Relaxed structures from a DFT study of the reaction SiF4(g) → SiF3* + F* (dissociative adsorption; the two halves go to the two atoms of one dimer) at whichever two nearby dimer atoms give the lowest path (bare Si and bare Si) on clean Si(001)-2×1

They can include metastable forms and reference structures, such as a clean host or a free molecule. Learned potentials proposed many of the starting structures, and made any amorphous part.

A slab (F4H32Si113), relaxed in r2SCAN+rVV10 with the first 64 atoms held:
149
Lattice="15.3748 0 0 0 15.3748 0 0 0 27.5" pbc="T T F"
H 1.922 0.789 6
H 5.766 0.789 6
H 9.609 0.789 6
H 13.453 0.789 6
H 1.922 3.055 6
H 5.766 3.055 6
H 9.609 3.055 6
H 13.453 3.055 6
H 1.922 4.633 6
H 5.766 4.633 6
H 9.609 4.633 6
H 13.453 4.633 6
H 1.922 6.899 6
H 5.766 6.899 6
H 9.609 6.899 6
H 13.453 6.899 6
H 1.922 8.476 6
H 5.766 8.476 6
H 9.609 8.476 6
H 13.453 8.476 6
H 1.922 10.742 6
H 5.766 10.742 6
H 9.609 10.742 6
H 13.453 10.742 6
H 1.922 12.32 6
H 5.766 12.32 6
H 9.609 12.32 6
H 13.453 12.32 6
H 1.922 14.586 6
H 5.766 14.586 6
H 9.609 14.586 6
H 13.453 14.586 6
Si 1.922 1.922 6.968
Si 5.766 1.922 6.968
Si 9.609 1.922 6.968
Si 13.453 1.922 6.968
Si 1.922 5.766 6.968
Si 5.766 5.766 6.968
Si 9.609 5.766 6.968
Si 13.453 5.766 6.968
Si 1.922 9.609 6.968
Si 5.766 9.609 6.968
Si 9.609 9.609 6.968
Si 13.453 9.609 6.968
Si 1.922 13.453 6.968
Si 5.766 13.453 6.968
Si 9.609 13.453 6.968
Si 13.453 13.453 6.968
Si 0 1.922 8.327
Si 3.844 1.922 8.327
Si 7.687 1.922 8.327
Si 11.531 1.922 8.327
Si 0 5.766 8.327
Si 3.844 5.766 8.327
Si 7.687 5.766 8.327
Si 11.531 5.766 8.327
Si 0 9.609 8.327
Si 3.844 9.609 8.327
Si 7.687 9.609 8.327
Si 11.531 9.609 8.327
Si 0 13.453 8.327
Si 3.844 13.453 8.327
Si 7.687 13.453 8.327
Si 11.531 13.453 8.327
Si 3.858 0 9.685
Si 7.623 0 9.682
Si 11.547 0 9.687
Si 15.309 0 9.684
Si 3.908 3.844 9.682
Si 7.673 3.844 9.685
Si 11.597 3.844 9.683
Si 15.359 3.844 9.687
Si 3.859 7.687 9.684
Si 7.624 7.687 9.681
Si 11.55 7.686 9.684
Si 15.308 7.687 9.682
Si 3.907 11.531 9.68
Si 7.673 11.531 9.684
Si 11.597 11.532 9.682
Si 15.356 11.532 9.685
Si 1.89 0 10.942
Si 1.955 3.845 10.943
Si 9.642 3.844 10.942
Si 1.888 7.687 10.938
Si 9.58 7.683 10.936
Si 1.951 11.535 10.936
Si 9.643 11.531 10.939
Si 9.577 15.372 10.942
Si 5.736 -0.001 11.14
Si 13.423 -0.001 11.146
Si 5.795 3.844 11.14
Si 13.482 3.844 11.146
Si 5.737 7.687 11.138
Si 13.424 7.687 11.145
Si 5.794 11.531 11.139
Si 13.481 11.531 11.145
Si 1.925 1.922 12.268
Si 9.607 1.921 12.268
Si 1.924 5.768 12.271
Si 9.607 5.766 12.27
Si 1.92 9.613 12.257
Si 9.612 9.605 12.257
Si 1.925 13.452 12.27
Si 9.608 13.45 12.271
Si 5.765 1.922 12.547
Si 5.767 5.767 12.547
Si 5.766 9.609 12.544
Si 5.764 13.452 12.548
Si 13.452 1.922 12.556
Si 13.455 5.766 12.556
Si 13.452 9.609 12.554
Si 13.45 13.452 12.556
Si 0.11 1.817 13.804
Si 7.791 1.817 13.802
Si 3.741 2.026 13.803
Si 11.421 2.027 13.805
Si 3.742 5.66 13.804
Si 11.423 5.659 13.806
Si 0.11 5.874 13.809
Si 7.79 5.877 13.807
Si 0.111 9.498 13.799
Si 7.799 9.504 13.785
Si 3.733 9.714 13.785
Si 11.42 9.72 13.802
Si 3.741 13.342 13.808
Si 11.421 13.344 13.811
Si 0.108 13.557 13.804
Si 7.789 13.56 13.804
Si 10.532 -0.001 14.54
Si 1.002 3.845 14.537
Si 8.672 3.846 14.539
Si 2.858 7.688 14.536
Si 10.54 7.69 14.538
Si 0.993 11.527 14.536
Si 8.671 11.531 14.535
Si 2.856 15.372 14.54
Si 0.63 -0.001 15.259
Si 8.306 0.002 15.261
Si 3.226 3.843 15.261
Si 10.896 3.844 15.261
Si 0.634 7.69 15.269
Si 8.312 7.697 15.258
Si 3.219 11.521 15.258
Si 10.893 11.529 15.271
F 6.468 10.686 16.825
F 5.034 8.569 16.854
Si 5.757 9.636 17.741
F 6.818 8.934 18.64
F 4.713 10.351 18.649

A slab (F4H32Si113), relaxed in r2SCAN+rVV10 with the first 64 atoms held:
149
Lattice="15.3748 0 0 0 15.3748 0 0 0 27.5" pbc="T T F"
H 1.922 0.789 6
H 5.766 0.789 6
H 9.609 0.789 6
H 13.453 0.789 6
H 1.922 3.055 6
H 5.766 3.055 6
H 9.609 3.055 6
H 13.453 3.055 6
H 1.922 4.633 6
H 5.766 4.633 6
H 9.609 4.633 6
H 13.453 4.633 6
H 1.922 6.899 6
H 5.766 6.899 6
H 9.609 6.899 6
H 13.453 6.899 6
H 1.922 8.476 6
H 5.766 8.476 6
H 9.609 8.476 6
H 13.453 8.476 6
H 1.922 10.742 6
H 5.766 10.742 6
H 9.609 10.742 6
H 13.453 10.742 6
H 1.922 12.32 6
H 5.766 12.32 6
H 9.609 12.32 6
H 13.453 12.32 6
H 1.922 14.586 6
H 5.766 14.586 6
H 9.609 14.586 6
H 13.453 14.586 6
Si 1.922 1.922 6.968
Si 5.766 1.922 6.968
Si 9.609 1.922 6.968
Si 13.453 1.922 6.968
Si 1.922 5.766 6.968
Si 5.766 5.766 6.968
Si 9.609 5.766 6.968
Si 13.453 5.766 6.968
Si 1.922 9.609 6.968
Si 5.766 9.609 6.968
Si 9.609 9.609 6.968
Si 13.453 9.609 6.968
Si 1.922 13.453 6.968
Si 5.766 13.453 6.968
Si 9.609 13.453 6.968
Si 13.453 13.453 6.968
Si 0 1.922 8.327
Si 3.844 1.922 8.327
Si 7.687 1.922 8.327
Si 11.531 1.922 8.327
Si 0 5.766 8.327
Si 3.844 5.766 8.327
Si 7.687 5.766 8.327
Si 11.531 5.766 8.327
Si 0 9.609 8.327
Si 3.844 9.609 8.327
Si 7.687 9.609 8.327
Si 11.531 9.609 8.327
Si 0 13.453 8.327
Si 3.844 13.453 8.327
Si 7.687 13.453 8.327
Si 11.531 13.453 8.327
Si 3.86 0 9.687
Si 7.621 0 9.683
Si 11.545 0 9.685
Si 15.311 0 9.682
Si 3.91 3.844 9.683
Si 7.671 3.844 9.687
Si 11.595 3.844 9.682
Si 15.361 3.844 9.685
Si 3.86 7.687 9.685
Si 7.622 7.687 9.682
Si 11.548 7.686 9.683
Si 15.31 7.687 9.681
Si 3.909 11.532 9.682
Si 7.671 11.531 9.685
Si 11.595 11.531 9.681
Si 15.358 11.532 9.683
Si 1.89 0 10.942
Si 1.956 3.846 10.942
Si 9.641 3.843 10.942
Si 1.889 7.687 10.939
Si 9.579 7.684 10.936
Si 1.952 11.535 10.936
Si 9.642 11.531 10.939
Si 9.576 15.372 10.942
Si 5.737 0 11.145
Si 13.423 -0.001 11.141
Si 5.795 3.843 11.145
Si 13.482 3.845 11.141
Si 5.737 7.686 11.142
Si 13.424 7.688 11.14
Si 5.794 11.532 11.142
Si 13.482 11.531 11.14
Si 1.922 1.924 12.267
Si 9.61 1.92 12.267
Si 1.923 5.768 12.271
Si 9.61 5.766 12.27
Si 1.918 9.614 12.258
Si 9.612 9.605 12.259
Si 1.922 13.452 12.27
Si 9.608 13.45 12.271
Si 13.453 1.922 12.548
Si 13.455 5.767 12.549
Si 5.766 9.609 12.548
Si 13.453 9.609 12.549
Si 13.452 13.452 12.55
Si 5.766 1.922 12.556
Si 5.765 5.766 12.554
Si 5.766 13.452 12.554
Si 0.106 1.816 13.802
Si 7.796 1.815 13.805
Si 3.735 2.028 13.805
Si 11.426 2.028 13.802
Si 3.738 5.658 13.809
Si 11.427 5.661 13.805
Si 0.107 5.876 13.806
Si 7.793 5.874 13.807
Si 0.108 9.501 13.8
Si 7.8 9.505 13.788
Si 3.73 9.713 13.787
Si 11.424 9.717 13.8
Si 3.738 13.344 13.807
Si 11.425 13.343 13.806
Si 0.104 13.557 13.805
Si 7.793 13.56 13.809
Si 10.544 -0.001 14.539
Si 0.987 3.845 14.539
Si 8.685 3.845 14.535
Si 2.851 7.687 14.537
Si 10.543 7.69 14.539
Si 0.989 11.528 14.539
Si 8.68 11.531 14.538
Si 2.846 15.373 14.536
Si 0.623 0 15.26
Si 8.321 0.001 15.265
Si 3.21 3.843 15.265
Si 10.908 3.844 15.26
Si 0.626 7.69 15.267
Si 8.315 7.695 15.257
Si 3.217 11.522 15.258
Si 10.905 11.528 15.267
F 5.044 8.541 16.824
F 6.481 10.657 16.849
Si 5.755 9.593 17.739
F 6.8 8.876 18.643
F 4.698 10.298 18.639

A slab (F4H32Si113), relaxed in r2SCAN+rVV10 with the first 64 atoms held:
149
Lattice="15.3748 0 0 0 15.3748 0 0 0 27.5" pbc="T T F"
H 1.922 0.789 6
H 5.766 0.789 6
H 9.609 0.789 6
H 13.453 0.789 6
H 1.922 3.055 6
H 5.766 3.055 6
H 9.609 3.055 6
H 13.453 3.055 6
H 1.922 4.633 6
H 5.766 4.633 6
H 9.609 4.633 6
H 13.453 4.633 6
H 1.922 6.899 6
H 5.766 6.899 6
H 9.609 6.899 6
H 13.453 6.899 6
H 1.922 8.476 6
H 5.766 8.476 6
H 9.609 8.476 6
H 13.453 8.476 6
H 1.922 10.742 6
H 5.766 10.742 6
H 9.609 10.742 6
H 13.453 10.742 6
H 1.922 12.32 6
H 5.766 12.32 6
H 9.609 12.32 6
H 13.453 12.32 6
H 1.922 14.586 6
H 5.766 14.586 6
H 9.609 14.586 6
H 13.453 14.586 6
Si 1.922 1.922 6.968
Si 5.766 1.922 6.968
Si 9.609 1.922 6.968
Si 13.453 1.922 6.968
Si 1.922 5.766 6.968
Si 5.766 5.766 6.968
Si 9.609 5.766 6.968
Si 13.453 5.766 6.968
Si 1.922 9.609 6.968
Si 5.766 9.609 6.968
Si 9.609 9.609 6.968
Si 13.453 9.609 6.968
Si 1.922 13.453 6.968
Si 5.766 13.453 6.968
Si 9.609 13.453 6.968
Si 13.453 13.453 6.968
Si 0 1.922 8.327
Si 3.844 1.922 8.327
Si 7.687 1.922 8.327
Si 11.531 1.922 8.327
Si 0 5.766 8.327
Si 3.844 5.766 8.327
Si 7.687 5.766 8.327
Si 11.531 5.766 8.327
Si 0 9.609 8.327
Si 3.844 9.609 8.327
Si 7.687 9.609 8.327
Si 11.531 9.609 8.327
Si 0 13.453 8.327
Si 3.844 13.453 8.327
Si 7.687 13.453 8.327
Si 11.531 13.453 8.327
Si 3.858 0 9.684
Si 7.623 0 9.681
Si 11.548 0 9.688
Si 15.309 0 9.685
Si 3.908 3.844 9.681
Si 7.673 3.844 9.684
Si 11.597 3.844 9.684
Si 15.358 3.844 9.688
Si 3.858 7.687 9.684
Si 7.624 7.687 9.68
Si 11.55 7.686 9.685
Si 15.309 7.687 9.682
Si 3.907 11.531 9.68
Si 7.673 11.531 9.684
Si 11.598 11.532 9.682
Si 15.356 11.533 9.685
Si 1.89 0.001 10.942
Si 1.954 3.846 10.941
Si 9.641 3.843 10.942
Si 1.888 7.687 10.939
Si 9.58 7.683 10.935
Si 1.952 11.536 10.936
Si 9.643 11.531 10.939
Si 9.577 15.372 10.941
Si 5.736 -0.001 11.137
Si 13.424 0 11.149
Si 5.795 3.845 11.137
Si 13.482 3.843 11.148
Si 5.737 7.688 11.136
Si 13.425 7.686 11.147
Si 5.794 11.531 11.136
Si 13.481 11.532 11.147
Si 1.924 1.924 12.268
Si 9.607 1.92 12.267
Si 1.923 5.768 12.271
Si 9.605 5.766 12.27
Si 1.921 9.614 12.257
Si 9.611 9.604 12.257
Si 1.926 13.453 12.27
Si 9.607 13.45 12.271
Si 5.765 1.922 12.543
Si 5.766 5.767 12.544
Si 5.766 9.609 12.542
Si 5.765 13.451 12.544
Si 13.453 1.922 12.561
Si 13.455 5.765 12.559
Si 13.453 9.609 12.556
Si 13.451 13.453 12.56
Si 0.114 1.817 13.808
Si 7.788 1.815 13.798
Si 3.743 2.03 13.799
Si 11.417 2.026 13.808
Si 3.744 5.659 13.801
Si 11.42 5.659 13.806
Si 0.112 5.873 13.813
Si 7.787 5.878 13.804
Si 0.113 9.499 13.802
Si 7.797 9.503 13.783
Si 3.735 9.715 13.784
Si 11.419 9.72 13.803
Si 3.744 13.341 13.804
Si 11.418 13.346 13.813
Si 0.112 13.561 13.807
Si 7.787 13.559 13.801
Si 10.521 -0.001 14.541
Si 1.008 3.845 14.54
Si 8.663 3.846 14.538
Si 2.864 7.688 14.534
Si 10.537 7.69 14.538
Si 0.994 11.529 14.538
Si 8.668 11.531 14.534
Si 2.869 15.373 14.538
Si 0.647 0 15.261
Si 8.295 0 15.261
Si 3.234 3.844 15.263
Si 10.885 3.843 15.26
Si 0.642 7.691 15.268
Si 8.309 7.697 15.258
Si 3.221 11.522 15.257
Si 10.889 11.528 15.27
F 5.043 8.549 16.847
F 6.479 10.665 16.828
Si 5.765 9.613 17.739
F 6.822 8.908 18.641
F 4.718 10.328 18.643

A slab (F4H32Si113), relaxed in r2SCAN+rVV10 with the first 64 atoms held:
149
Lattice="15.3748 0 0 0 15.3748 0 0 0 27.5" pbc="T T F"
H 1.922 0.789 6
H 5.766 0.789 6
H 9.609 0.789 6
H 13.453 0.789 6
H 1.922 3.055 6
H 5.766 3.055 6
H 9.609 3.055 6
H 13.453 3.055 6
H 1.922 4.633 6
H 5.766 4.633 6
H 9.609 4.633 6
H 13.453 4.633 6
H 1.922 6.899 6
H 5.766 6.899 6
H 9.609 6.899 6
H 13.453 6.899 6
H 1.922 8.476 6
H 5.766 8.476 6
H 9.609 8.476 6
H 13.453 8.476 6
H 1.922 10.742 6
H 5.766 10.742 6
H 9.609 10.742 6
H 13.453 10.742 6
H 1.922 12.32 6
H 5.766 12.32 6
H 9.609 12.32 6
H 13.453 12.32 6
H 1.922 14.586 6
H 5.766 14.586 6
H 9.609 14.586 6
H 13.453 14.586 6
Si 1.922 1.922 6.968
Si 5.766 1.922 6.968
Si 9.609 1.922 6.968
Si 13.453 1.922 6.968
Si 1.922 5.766 6.968
Si 5.766 5.766 6.968
Si 9.609 5.766 6.968
Si 13.453 5.766 6.968
Si 1.922 9.609 6.968
Si 5.766 9.609 6.968
Si 9.609 9.609 6.968
Si 13.453 9.609 6.968
Si 1.922 13.453 6.968
Si 5.766 13.453 6.968
Si 9.609 13.453 6.968
Si 13.453 13.453 6.968
Si 0 1.922 8.327
Si 3.844 1.922 8.327
Si 7.687 1.922 8.327
Si 11.531 1.922 8.327
Si 0 5.766 8.327
Si 3.844 5.766 8.327
Si 7.687 5.766 8.327
Si 11.531 5.766 8.327
Si 0 9.609 8.327
Si 3.844 9.609 8.327
Si 7.687 9.609 8.327
Si 11.531 9.609 8.327
Si 0 13.453 8.327
Si 3.844 13.453 8.327
Si 7.687 13.453 8.327
Si 11.531 13.453 8.327
Si 3.861 0 9.689
Si 7.622 0 9.684
Si 11.544 0 9.688
Si 15.311 0 9.681
Si 3.902 3.841 9.68
Si 7.668 3.841 9.685
Si 11.587 3.845 9.688
Si 15.356 3.843 9.684
Si 3.859 7.687 9.685
Si 7.629 7.688 9.678
Si 11.562 7.687 9.677
Si 15.315 7.688 9.681
Si 3.904 11.534 9.679
Si 7.673 11.532 9.687
Si 11.588 11.529 9.688
Si 15.357 11.532 9.684
Si 1.89 0 10.94
Si 9.573 0 10.947
Si 1.95 3.845 10.94
Si 1.892 7.687 10.945
Si 9.592 7.688 10.921
Si 1.952 11.533 10.938
Si 9.629 3.844 10.953
Si 9.634 11.525 10.96
Si 5.739 0 11.149
Si 13.425 0 11.14
Si 5.788 3.833 11.134
Si 13.481 3.846 11.14
Si 5.743 7.687 11.135
Si 13.434 7.688 11.142
Si 5.79 11.542 11.134
Si 13.481 11.53 11.141
Si 1.921 1.923 12.265
Si 9.609 1.92 12.282
Si 1.92 5.764 12.272
Si 9.639 5.779 12.25
Si 1.927 9.613 12.267
Si 9.651 9.589 12.263
Si 1.922 13.453 12.266
Si 9.609 13.455 12.282
Si 13.458 1.922 12.546
Si 5.749 5.757 12.531
Si 13.456 5.764 12.549
Si 5.752 9.617 12.531
Si 13.459 13.453 12.546
Si 5.767 1.921 12.563
Si 13.46 9.611 12.551
Si 5.768 13.454 12.561
Si 0.108 1.817 13.801
Si 7.795 1.801 13.828
Si 3.731 2.03 13.806
Si 11.437 2.026 13.806
Si 3.736 5.653 13.805
Si 11.415 5.699 13.773
Si 7.792 5.788 13.75
Si 0.104 5.874 13.809
Si 0.113 9.504 13.801
Si 7.795 9.583 13.751
Si 3.739 9.726 13.804
Si 11.429 9.674 13.796
Si 3.733 13.349 13.806
Si 11.436 13.353 13.805
Si 0.108 13.56 13.802
Si 7.795 13.573 13.827
Si 2.839 0.002 14.537
Si 0.989 3.846 14.543
Si 8.737 3.804 14.537
Si 2.862 7.69 14.53
Si 0.993 11.532 14.539
Si 8.738 11.569 14.535
Si 10.558 0.002 14.551
Si 10.889 7.681 14.942
Si 8.489 7.685 14.975
Si 10.949 3.867 15.233
Si 10.946 11.517 15.235
Si 0.616 0.001 15.264
Si 8.334 -0.001 15.284
Si 3.215 3.842 15.269
Si 0.644 7.69 15.257
Si 3.218 11.536 15.269
F 7.906 7.69 16.473
F 13.067 6.717 17.123
Si 11.678 7.476 17.117
F 11.916 8.861 17.835
F 10.696 6.642 18.029

A slab (F4H32Si113), relaxed in r2SCAN+rVV10 with the first 64 atoms held:
149
Lattice="15.3748 0 0 0 15.3748 0 0 0 27.5" pbc="T T F"
H 1.922 0.789 6
H 5.766 0.789 6
H 9.609 0.789 6
H 13.453 0.789 6
H 1.922 3.055 6
H 5.766 3.055 6
H 9.609 3.055 6
H 13.453 3.055 6
H 1.922 4.633 6
H 5.766 4.633 6
H 9.609 4.633 6
H 13.453 4.633 6
H 1.922 6.899 6
H 5.766 6.899 6
H 9.609 6.899 6
H 13.453 6.899 6
H 1.922 8.476 6
H 5.766 8.476 6
H 9.609 8.476 6
H 13.453 8.476 6
H 1.922 10.742 6
H 5.766 10.742 6
H 9.609 10.742 6
H 13.453 10.742 6
H 1.922 12.32 6
H 5.766 12.32 6
H 9.609 12.32 6
H 13.453 12.32 6
H 1.922 14.586 6
H 5.766 14.586 6
H 9.609 14.586 6
H 13.453 14.586 6
Si 1.922 1.922 6.968
Si 5.766 1.922 6.968
Si 9.609 1.922 6.968
Si 13.453 1.922 6.968
Si 1.922 5.766 6.968
Si 5.766 5.766 6.968
Si 9.609 5.766 6.968
Si 13.453 5.766 6.968
Si 1.922 9.609 6.968
Si 5.766 9.609 6.968
Si 9.609 9.609 6.968
Si 13.453 9.609 6.968
Si 1.922 13.453 6.968
Si 5.766 13.453 6.968
Si 9.609 13.453 6.968
Si 13.453 13.453 6.968
Si 0 1.922 8.327
Si 3.844 1.922 8.327
Si 7.687 1.922 8.327
Si 11.531 1.922 8.327
Si 0 5.766 8.327
Si 3.844 5.766 8.327
Si 7.687 5.766 8.327
Si 11.531 5.766 8.327
Si 0 9.609 8.327
Si 3.844 9.609 8.327
Si 7.687 9.609 8.327
Si 11.531 9.609 8.327
Si 0 13.453 8.327
Si 3.844 13.453 8.327
Si 7.687 13.453 8.327
Si 11.531 13.453 8.327
Si 3.867 0.003 9.683
Si 15.329 0.002 9.67
Si 3.894 3.844 9.679
Si 7.653 3.845 9.682
Si 11.568 3.842 9.699
Si 15.34 3.844 9.695
Si 3.866 7.684 9.685
Si 7.651 7.689 9.699
Si 11.566 7.695 9.687
Si 15.327 7.686 9.672
Si 3.885 11.531 9.669
Si 7.655 11.531 9.672
Si 11.587 11.532 9.685
Si 15.342 11.531 9.688
Si 7.65 15.371 9.694
Si 11.565 15.368 9.683
Si 1.9 0.004 10.94
Si 1.942 3.847 10.941
Si 1.898 7.684 10.942
Si 1.939 11.528 10.938
Si 9.615 11.52 10.926
Si 9.599 3.85 10.959
Si 9.613 7.685 10.974
Si 9.612 15.365 10.965
Si 5.75 0.02 11.135
Si 13.455 0.005 11.121
Si 5.774 3.853 11.135
Si 5.748 7.666 11.136
Si 13.456 7.683 11.125
Si 5.77 11.526 11.108
Si 13.456 3.851 11.161
Si 13.466 11.525 11.158
Si 1.923 1.924 12.267
Si 9.617 1.919 12.287
Si 1.925 5.765 12.275
Si 9.611 5.758 12.299
Si 1.923 9.609 12.265
Si 9.672 9.642 12.289
Si 9.669 13.411 12.28
Si 1.921 13.452 12.258
Si 13.46 1.912 12.548
Si 5.725 9.605 12.506
Si 13.462 9.586 12.546
Si 5.71 13.452 12.498
Si 13.476 13.473 12.535
Si 5.761 1.937 12.551
Si 5.78 5.758 12.568
Si 13.445 5.783 12.559
Si 7.752 9.51 13.72
Si 7.724 13.468 13.743
Si 0.111 1.813 13.803
Si 11.436 1.831 13.803
Si 3.736 2.042 13.806
Si 7.784 2.05 13.812
Si 3.744 5.657 13.805
Si 7.823 5.724 13.8
Si 0.105 5.883 13.806
Si 11.429 5.926 13.832
Si 0.112 9.49 13.803
Si 11.456 9.488 13.82
Si 3.729 9.712 13.8
Si 3.721 13.342 13.8
Si 11.467 13.53 13.803
Si 0.117 13.564 13.8
Si 2.861 0.009 14.534
Si 8.744 0.048 14.525
Si 0.983 3.851 14.537
Si 10.574 3.88 14.527
Si 0.99 11.524 14.529
Si 8.599 11.491 14.526
Si 2.864 7.681 14.551
Si 10.97 11.514 14.908
Si 8.535 7.662 14.968
Si 8.35 3.875 15.202
Si 10.948 15.367 15.235
Si 0.641 0 15.261
Si 3.207 3.851 15.267
Si 0.636 7.687 15.275
Si 3.217 11.526 15.263
Si 10.951 7.711 15.35
F 5.689 7.792 16.48
F 11.313 11.536 16.476
Si 7.23 7.915 16.863
F 7.392 9.354 17.506
F 7.483 6.867 18.014

A slab (F4H32Si113), relaxed in r2SCAN+rVV10 with the first 64 atoms held:
149
Lattice="15.3748 0 0 0 15.3748 0 0 0 27.5" pbc="T T F"
H 1.922 0.789 6
H 5.766 0.789 6
H 9.609 0.789 6
H 13.453 0.789 6
H 1.922 3.055 6
H 5.766 3.055 6
H 9.609 3.055 6
H 13.453 3.055 6
H 1.922 4.633 6
H 5.766 4.633 6
H 9.609 4.633 6
H 13.453 4.633 6
H 1.922 6.899 6
H 5.766 6.899 6
H 9.609 6.899 6
H 13.453 6.899 6
H 1.922 8.476 6
H 5.766 8.476 6
H 9.609 8.476 6
H 13.453 8.476 6
H 1.922 10.742 6
H 5.766 10.742 6
H 9.609 10.742 6
H 13.453 10.742 6
H 1.922 12.32 6
H 5.766 12.32 6
H 9.609 12.32 6
H 13.453 12.32 6
H 1.922 14.586 6
H 5.766 14.586 6
H 9.609 14.586 6
H 13.453 14.586 6
Si 1.922 1.922 6.968
Si 5.766 1.922 6.968
Si 9.609 1.922 6.968
Si 13.453 1.922 6.968
Si 1.922 5.766 6.968
Si 5.766 5.766 6.968
Si 9.609 5.766 6.968
Si 13.453 5.766 6.968
Si 1.922 9.609 6.968
Si 5.766 9.609 6.968
Si 9.609 9.609 6.968
Si 13.453 9.609 6.968
Si 1.922 13.453 6.968
Si 5.766 13.453 6.968
Si 9.609 13.453 6.968
Si 13.453 13.453 6.968
Si 0 1.922 8.327
Si 3.844 1.922 8.327
Si 7.687 1.922 8.327
Si 11.531 1.922 8.327
Si 0 5.766 8.327
Si 3.844 5.766 8.327
Si 7.687 5.766 8.327
Si 11.531 5.766 8.327
Si 0 9.609 8.327
Si 3.844 9.609 8.327
Si 7.687 9.609 8.327
Si 11.531 9.609 8.327
Si 0 13.453 8.327
Si 3.844 13.453 8.327
Si 7.687 13.453 8.327
Si 11.531 13.453 8.327
Si 3.861 0 9.688
Si 7.622 0 9.684
Si 11.545 0 9.687
Si 15.311 0 9.682
Si 3.903 3.841 9.679
Si 7.673 3.843 9.687
Si 11.592 3.844 9.686
Si 15.357 3.843 9.685
Si 3.856 7.687 9.684
Si 7.627 7.687 9.677
Si 11.56 7.687 9.678
Si 15.313 7.687 9.682
Si 3.903 11.533 9.679
Si 7.673 11.532 9.687
Si 11.592 11.531 9.686
Si 15.357 11.532 9.685
Si 1.89 0 10.942
Si 9.575 0 10.944
Si 1.952 3.844 10.941
Si 1.89 7.687 10.944
Si 9.589 7.687 10.92
Si 1.951 11.531 10.941
Si 9.638 3.846 10.953
Si 9.638 11.529 10.954
Si 5.739 0 11.148
Si 13.424 0 11.142
Si 5.788 3.833 11.133
Si 13.481 3.845 11.144
Si 5.739 7.687 11.132
Si 13.431 7.687 11.145
Si 5.788 11.542 11.133
Si 13.481 11.529 11.144
Si 1.922 1.922 12.268
Si 9.613 1.919 12.278
Si 1.922 5.763 12.27
Si 9.646 5.78 12.254
Si 1.922 9.611 12.27
Si 9.646 9.594 12.254
Si 1.922 13.452 12.269
Si 9.612 13.455 12.279
Si 5.741 5.758 12.528
Si 5.74 9.616 12.528
Si 5.766 1.922 12.561
Si 13.457 1.921 12.551
Si 13.452 5.764 12.554
Si 13.452 9.61 12.554
Si 5.766 13.453 12.56
Si 13.457 13.453 12.551
Si 7.789 5.789 13.731
Si 7.788 9.585 13.731
Si 0.109 1.816 13.805
Si 7.797 1.803 13.818
Si 3.734 2.031 13.808
Si 11.432 2.023 13.81
Si 3.732 5.656 13.808
Si 11.417 5.703 13.798
Si 0.107 5.873 13.806
Si 0.107 9.501 13.806
Si 3.731 9.72 13.808
Si 11.416 9.672 13.798
Si 3.735 13.345 13.808
Si 11.432 13.353 13.811
Si 0.109 13.558 13.805
Si 7.796 13.571 13.818
Si 2.847 0.001 14.538
Si 0.993 3.845 14.541
Si 8.728 3.81 14.543
Si 2.859 7.688 14.547
Si 0.993 11.528 14.542
Si 8.727 11.564 14.542
Si 10.547 0 14.556
Si 8.456 7.687 14.956
Si 10.874 7.687 14.961
Si 10.939 3.859 15.241
Si 10.938 11.515 15.24
Si 0.624 -0.001 15.264
Si 8.318 0 15.281
Si 3.218 3.844 15.271
Si 0.632 7.687 15.266
Si 3.218 11.532 15.272
F 11.411 7.688 16.477
F 5.737 7.678 16.636
Si 7.294 7.675 16.953
F 7.568 6.393 17.831
F 7.568 8.941 17.854
